Relaxed crystal structures

LaRhGa (Pnma), relaxed in r2SCAN:
{"group": "Pnma", "cell": {"a": 7.075, "b": 4.39, "c": 8.003}, "sites": [["La", "4c", 0.0397, 0.25, 0.1842], ["Rh", "4c", 0.2705, 0.25, 0.8884], ["Ga", "4c", 0.1401, 0.25, 0.5669]]}

LaRuGa (Pnma), relaxed in r2SCAN:
{"group": "Pnma", "cell": {"a": 7.326, "b": 4.067, "c": 8.267}, "sites": [["La", "4c", 0.0238, 0.25, 0.1919], ["Ru", "4c", 0.2794, 0.25, 0.8749], ["Ga", "4c", 0.1502, 0.25, 0.5607]]}

LaRuGa (P4/nmm), relaxed in r2SCAN:
{"group": "P4/nmm", "origin": 2, "cell": {"a": 4.49, "c": 6.817}, "sites": [["La", "2c", 0.25, 0.25, 0.7102], ["Ru", "2a", 0.75, 0.25, 0], ["Ga", "2c", 0.25, 0.25, 0.1806]]}

LaZnGa (P63/mmc), relaxed in PBEsol:
{"group": "P6_3/mmc", "cell": {"a": 4.478, "c": 7.747}, "sites": [["La", "2a", 0, 0, 0], ["Zn", "2c", "1/3", "2/3", 0.25], ["Ga", "2d", "1/3", "2/3", 0.75]]}

CaMgGa (P-62m), relaxed in r2SCAN:
{"group": "P-62m", "cell": {"a": 7.769, "c": 4.149}, "sites": [["Ca", "3f", 0.5873, 0, 0], ["Mg", "3g", 0.2455, 0, 0.5], ["Ga", "2d", "1/3", "2/3", 0.5], ["Ga", "1a", 0, 0, 0]]}

ZrRhGa (Pnma), relaxed in PBEsol:
{"group": "Pnma", "cell": {"a": 6.327, "b": 4.289, "c": 7.361}, "sites": [["Zr", "4c", 0.0159, 0.25, 0.1897], ["Rh", "4c", 0.2524, 0.25, 0.901], ["Ga", "4c", 0.1586, 0.25, 0.5705]]}

LaZnGa (P63mc), relaxed in PBEsol:
{"group": "P6_3mc", "cell": {"a": 4.511, "c": 7.575}, "sites": [["La", "2a", 0, 0, 0], ["Zn", "2b", "1/3", "2/3", 0.28], ["Ga", "2b", "1/3", "2/3", 0.7184]]}

NdZnGa (P63mc), relaxed in PBEsol:
{"group": "P6_3mc", "cell": {"a": 4.438, "c": 7.396}, "sites": [["Nd", "2a", 0, 0, 0], ["Zn", "2b", "1/3", "2/3", 0.2796], ["Ga", "2b", "1/3", "2/3", 0.7217]]}

LaZnGa (P-6m2), relaxed in r2SCAN:
{"group": "P-6m2", "cell": {"a": 4.552, "c": 7.698}, "sites": [["La", "1a", 0, 0, 0], ["La", "1b", 0, 0, 0.5], ["Ga", "2h", "1/3", "2/3", 0.2201], ["Zn", "2i", "2/3", "1/3", 0.2869]]}

LaCuGa (Pnma), relaxed in PBEsol:
{"group": "Pnma", "cell": {"a": 7.557, "b": 4.559, "c": 6.955}, "sites": [["La", "4c", 0.0232, 0.25, 0.1862], ["Cu", "4c", 0.331, 0.25, 0.9183], ["Ga", "4c", 0.18, 0.25, 0.5977]]}
